Relaxed crystal structures

Ti3Sn2O10 (Cmm2), relaxed in r2SCANh:
{"group": "Cmm2", "cell": {"a": 6.566, "b": 6.573, "c": 15.252}, "sites": [["Ti", "2a", 0, 0, 0], ["Ti", "2a", 0, 0, 0.1922], ["Ti", "2a", 0, 0, 0.3919], ["Ti", "2a", 0, 0, 0.5913], ["Ti", "2b", 0, 0.5, 0.0921], ["Ti", "2b", 0, 0.5, 0.6899], ["Sn", "2a", 0, 0, 0.7913], ["Sn", "2b", 0, 0.5, 0.2897], ["Sn", "2b", 0, 0.5, 0.493], ["Sn", "2b", 0, 0.5, 0.8949], ["O", "4d", 0.2972, 0, 0.3913], ["O", "4d", 0.3001, 0, 0.1874], ["O", "4d", 0.2999, 0, 0.5954], ["O", "4d", 0.3011, 0, 0.9995], ["O", "4d", 0.3088, 0, 0.7884], ["O", "4e", 0, 0.1876, 0.291], ["O", "4e", 0, 0.1877, 0.4911], ["O", "4e", 0, 0.1913, 0.898], ["O", "4e", 0, 0.1941, 0.0938], ["O", "4e", 0, 0.1995, 0.6863]]}

SrSc2Te4 (Pnma), relaxed in r2SCANh:
{"group": "Pnma", "cell": {"a": 13.26, "b": 4.252, "c": 15.428}, "sites": [["Sr", "4c", 0.2383, 0.25, 0.1721], ["Sc", "4c", 0.054, 0.25, 0.3881], ["Sc", "4c", 0.0844, 0.25, 0.9054], ["Te", "4c", 0.092, 0.25, 0.5733], ["Te", "4c", 0.2982, 0.25, 0.8418], ["Te", "4c", 0.3767, 0.25, 0.5319], ["Te", "4c", 0.4679, 0.25, 0.2858]]}

Pb3O4 (P42/mbc), relaxed in r2SCANh:
{"group": "P4_2/mbc", "cell": {"a": 8.893, "c": 6.588}, "sites": [["Pb", "4d", 0, 0.5, 0.25], ["Pb", "8h", 0.146, 0.1645, 0], ["O", "8g", 0.3296, 0.8296, 0.25], ["O", "8h", 0.0952, 0.6326, 0]]}

ZnWO4 (P2/c), relaxed in r2SCANh:
{"group": "P2/c", "cell": {"a": 4.669, "b": 5.711, "c": 4.901, "beta": 90.55}, "sites": [["Zn", "2e", 0, 0.1802, 0.25], ["W", "2f", 0.5, 0.6833, 0.25], ["O", "4g", 0.2443, 0.1243, 0.5974], ["O", "4g", 0.2839, 0.3941, 0.0632]]}

Mg2ZnTe3 (Cc), relaxed in r2SCANh:
{"group": "Cc", "cell": {"a": 7.766, "b": 13.482, "c": 7.746, "beta": 109.22}, "sites": [["Mg", "4a", 0, 0.0841, 0], ["Mg", "4a", 0.0006, 0.2528, 0.5002], ["Zn", "4a", 0.0012, 0.4196, 0.0014], ["Te", "4a", 0.3639, 0.4159, 0.1192], ["Te", "4a", 0.3796, 0.2425, 0.6199], ["Te", "4a", 0.3823, 0.0772, 0.1355]]}
